Relaxed crystal structures

Ni6SiSb (P4/mmm), relaxed in r2SCAN:
{"group": "P4/mmm", "cell": {"a": 3.595, "c": 7.11}, "sites": [["Ni", "1a", 0, 0, 0], ["Ni", "1b", 0, 0, 0.5], ["Ni", "4i", 0, 0.5, 0.2314], ["Si", "1c", 0.5, 0.5, 0], ["Sb", "1d", 0.5, 0.5, 0.5]]}

Li2Ni4AlSi (P4/mmm), relaxed in r2SCAN:
{"group": "P4/mmm", "cell": {"a": 3.812, "c": 5.908}, "sites": [["Si", "1a", 0, 0, 0], ["Al", "1d", 0.5, 0.5, 0.5], ["Li", "1b", 0, 0, 0.5], ["Li", "1c", 0.5, 0.5, 0], ["Ni", "4i", 0, 0.5, 0.2363]]}

MgNi2Si (Fm-3m), relaxed in r2SCAN:
{"group": "Fm-3m", "cell": {"a": 5.729}, "sites": [["Si", "4a", 0, 0, 0], ["Mg", "4b", 0.5, 0.5, 0.5], ["Ni", "8c", 0.25, 0.25, 0.25]]}

Ni4Be3Si (Im-3m), relaxed in r2SCAN:
{"group": "Im-3m", "cell": {"a": 5.299}, "sites": [["Si", "2a", 0, 0, 0], ["Be", "6b", 0, 0.5, 0.5], ["Ni", "8c", 0.25, 0.25, 0.25]]}

Li2Ni4GeSi (P4/mmm), relaxed in r2SCAN:
{"group": "P4/mmm", "cell": {"a": 3.903, "c": 5.619}, "sites": [["Si", "1a", 0, 0, 0], ["Ge", "1d", 0.5, 0.5, 0.5], ["Li", "1b", 0, 0, 0.5], ["Li", "1c", 0.5, 0.5, 0], ["Ni", "4i", 0, 0.5, 0.2408]]}
